Relaxed structures: K2WO3S

One point defect at a time was put into K2WO3S: O vacancy (2-fold site); W vacancy. The perfect cell has 28 atoms. Its lattice was held, and the atoms relaxed.

K2WO3S (C2/m), relaxed in HSE06:
{"group": "C2/m", "cell": {"a": 13.049, "b": 6.236, "c": 7.797, "beta": 110.05}, "sites": [["K", "4i", 0.0102, 0, 0.2996], ["K", "4i", 0.1704, 0.5, 0.2277], ["O", "4i", 0.0536, 0.5, 0.8201], ["O", "8j", 0.1344, 0.2688, 0.5751], ["S", "4i", 0.1787, 0, 0.0833], ["W", "4i", 0.1514, 0.5, 0.7118]]}

K2WO3S (C2/m), relaxed in PBEsol:
{"group": "C2/m", "cell": {"a": 12.886, "b": 6.132, "c": 7.633, "beta": 109.6}, "sites": [["K", "4i", 0.0106, 0, 0.2977], ["K", "4i", 0.1732, 0.5, 0.2316], ["O", "4i", 0.0494, 0.5, 0.822], ["O", "8j", 0.1345, 0.2637, 0.5721], ["S", "4i", 0.1793, 0, 0.0769], ["W", "4i", 0.1505, 0.5, 0.7128]]}

K2WO3S (C2/m), relaxed in r2SCAN:
{"group": "C2/m", "cell": {"a": 12.956, "b": 6.169, "c": 7.647, "beta": 109.51}, "sites": [["K", "4i", 0.0092, 0, 0.2981], ["K", "4i", 0.172, 0.5, 0.2346], ["O", "4i", 0.0506, 0.5, 0.8204], ["O", "8j", 0.1347, 0.2658, 0.5709], ["S", "4i", 0.1797, 0, 0.0796], ["W", "4i", 0.1508, 0.5, 0.7113]]}

A neutral O vacancy (2-fold site) in K2WO3S (C2/m), 28-atom cell, relaxed in HSE06:
27
Lattice="-6.5245 -3.1178 0.0404 -3.897 3.1178 -7.3008 2.6275 -6.2355 -7.3412" pbc="T T T"
K -1.876 -3.047 -12.431
O -3.948 -4.703 -11.611
O -4.192 -1.429 -11.476
O -0.963 -4.791 -10.456
O -7.631 -4.544 -10.321
W -1.14 -6.237 -9.471
K -3.249 -3.156 -9.506
W -7.748 -3.116 -9.302
K -5.574 -0.016 -9.069
K -5.578 -6.234 -8.929
O -2.718 -6.233 -8.696
O -2.762 -0.028 -8.495
S 0.502 -6.244 -7.941
S -6.011 -3.125 -7.877
S -8.33 -0.006 -6.777
S -1.779 -3.115 -6.703
O -5.065 -6.277 -5.94
K -2.243 -6.223 -5.726
K -2.142 -0.022 -5.569
W -0.113 -3.129 -5.199
K -4.55 -3.178 -5.081
W -6.92 0.014 -5.077
O -6.586 -1.5 -4.255
O -0.251 -1.678 -4.212
O -3.583 -1.434 -3.141
O -3.747 -4.781 -2.994
K -5.911 -3.065 -2.18

A neutral O vacancy (2-fold site) in K2WO3S (C2/m), 28-atom cell, relaxed in PBEsol:
27
Lattice="-6.443 -3.0659 0.0046 -3.8877 3.0659 -7.1877 2.5553 -6.1317 -7.1923" pbc="T T T"
K -1.893 -2.986 -12.237
O -3.957 -4.596 -11.415
O -4.206 -1.436 -11.269
O -0.983 -4.701 -10.315
O -7.577 -4.513 -10.185
W -1.192 -6.134 -9.293
K -3.262 -3.107 -9.332
W -7.712 -3.073 -9.161
K -5.559 -0.019 -8.942
K -5.568 -6.128 -8.835
O -2.79 -6.093 -8.533
O -2.83 -0.036 -8.332
S 0.431 -6.13 -7.747
S -5.996 -3.076 -7.719
S -8.221 -0.002 -6.759
S -1.77 -3.056 -6.631
O -4.974 -6.158 -5.867
K -2.225 -6.108 -5.583
K -2.186 -0.016 -5.457
W -0.127 -3.071 -5.108
W -6.819 0.017 -5.058
K -4.505 -3.137 -5.027
O -6.531 -1.492 -4.199
O -0.288 -1.618 -4.105
O -3.566 -1.461 -3.096
O -3.706 -4.685 -2.983
K -5.862 -3.028 -2.164

A neutral O vacancy (2-fold site) in K2WO3S (C2/m), 28-atom cell, relaxed in r2SCAN:
27
Lattice="-6.4782 -3.0847 -0.0047 -3.9193 3.0847 -7.2109 2.5589 -6.1694 -7.2062" pbc="T T T"
K -1.946 -3.011 -12.267
O -4.026 -4.637 -11.417
O -4.237 -1.436 -11.303
O -1.012 -4.738 -10.337
O -7.611 -4.525 -10.246
K -3.272 -3.118 -9.361
W -1.21 -6.17 -9.318
W -7.749 -3.089 -9.223
K -5.589 -0.013 -9
K -5.58 -6.168 -8.873
O -2.803 -6.137 -8.557
O -2.835 -0.03 -8.397
S 0.42 -6.165 -7.777
S -6.039 -3.093 -7.772
S -8.276 -0.001 -6.764
S -1.795 -3.08 -6.63
O -5.03 -6.192 -5.891
K -2.274 -6.152 -5.546
K -2.217 -0.013 -5.46
W -0.14 -3.092 -5.118
W -6.872 0.015 -5.055
K -4.562 -3.151 -5.044
O -6.6 -1.497 -4.195
O -0.295 -1.644 -4.112
O -3.592 -1.453 -3.113
O -3.706 -4.726 -3.025
K -5.878 -3.054 -2.175

A neutral W vacancy in K2WO3S (C2/m), 28-atom cell, relaxed in HSE06:
27
Lattice="-6.5245 -3.1178 0.0404 -3.897 3.1178 -7.3008 2.6275 -6.2355 -7.3412" pbc="T T T"
K -2.206 -3.53 -12.505
O -4.336 -5.058 -11.62
O -4.217 -1.489 -11.617
O -1.15 -4.788 -10.36
O -7.811 -4.474 -10.37
K -3.303 -3.193 -9.596
W -1.157 -6.292 -9.438
W -7.789 -2.996 -9.413
K -5.577 -6.221 -9.295
K -5.455 0.024 -9.138
O -2.665 -6.513 -8.566
O -2.76 0.317 -8.54
S 0.573 -6.255 -8.021
S -6.037 -3.052 -8.016
S -1.827 -3.099 -6.795
O -5.107 -6.321 -6.082
O -5.332 0.007 -5.669
K -2.37 -6.272 -5.612
K -2.145 0.03 -5.593
W -0.133 -3.163 -5.317
K -4.646 -2.765 -5.25
S -6.775 -0.039 -5.194
O -0.238 -1.719 -4.305
O -6.887 -1.274 -4.288
O -3.703 -4.717 -3.163
O -3.551 -1.444 -3.154
K -5.898 -3 -2.326

A neutral W vacancy in K2WO3S (C2/m), 28-atom cell, relaxed in PBEsol:
27
Lattice="-6.443 -3.0659 0.0046 -3.8877 3.0659 -7.1877 2.5553 -6.1317 -7.1923" pbc="T T T"
K -2.186 -3.336 -12.27
O -4.294 -4.909 -11.422
O -4.253 -1.456 -11.372
O -1.132 -4.705 -10.249
O -7.786 -4.488 -10.249
K -3.348 -3.219 -9.427
W -1.215 -6.19 -9.28
W -7.771 -2.987 -9.301
K -5.575 -6.134 -9.152
K -5.472 -0.002 -8.961
O -2.763 -6.339 -8.437
O -2.841 0.314 -8.41
S -6.05 -3.027 -7.869
S 0.466 -6.157 -7.81
S -1.82 -3.039 -6.722
O -5.023 -6.236 -6.001
O -5.187 0.031 -5.614
K -2.314 -6.143 -5.514
K -2.204 0.049 -5.481
W -0.153 -3.09 -5.218
K -4.616 -2.777 -5.177
S -6.653 -0.007 -5.157
O -0.256 -1.618 -4.224
O -6.788 -1.252 -4.24
O -3.665 -4.666 -3.19
O -3.538 -1.493 -3.101
K -5.856 -2.966 -2.287

A neutral W vacancy in K2WO3S (C2/m), 28-atom cell, relaxed in r2SCAN:
27
Lattice="-6.4782 -3.0847 -0.0047 -3.9193 3.0847 -7.2109 2.5589 -6.1694 -7.2062" pbc="T T T"
K -2.2 -3.34 -12.3
O -4.315 -4.948 -11.449
O -4.29 -1.453 -11.401
O -1.14 -4.746 -10.279
O -7.828 -4.499 -10.298
K -3.371 -3.24 -9.46
W -1.234 -6.229 -9.313
W -7.825 -3.005 -9.346
K -5.597 -6.172 -9.171
K -5.509 -0.003 -9.003
O -2.784 -6.371 -8.48
O -2.861 0.303 -8.452
S -6.107 -3.038 -7.907
S 0.442 -6.209 -7.833
S -1.844 -3.065 -6.724
O -5.079 -6.263 -6.017
O -5.231 0.03 -5.627
K -2.338 -6.204 -5.521
K -2.263 0.059 -5.49
W -0.17 -3.107 -5.223
K -4.666 -2.813 -5.188
S -6.688 -0.003 -5.166
O -6.823 -1.242 -4.256
O -0.275 -1.64 -4.228
O -3.693 -4.7 -3.206
O -3.564 -1.489 -3.123
K -5.885 -2.984 -2.303
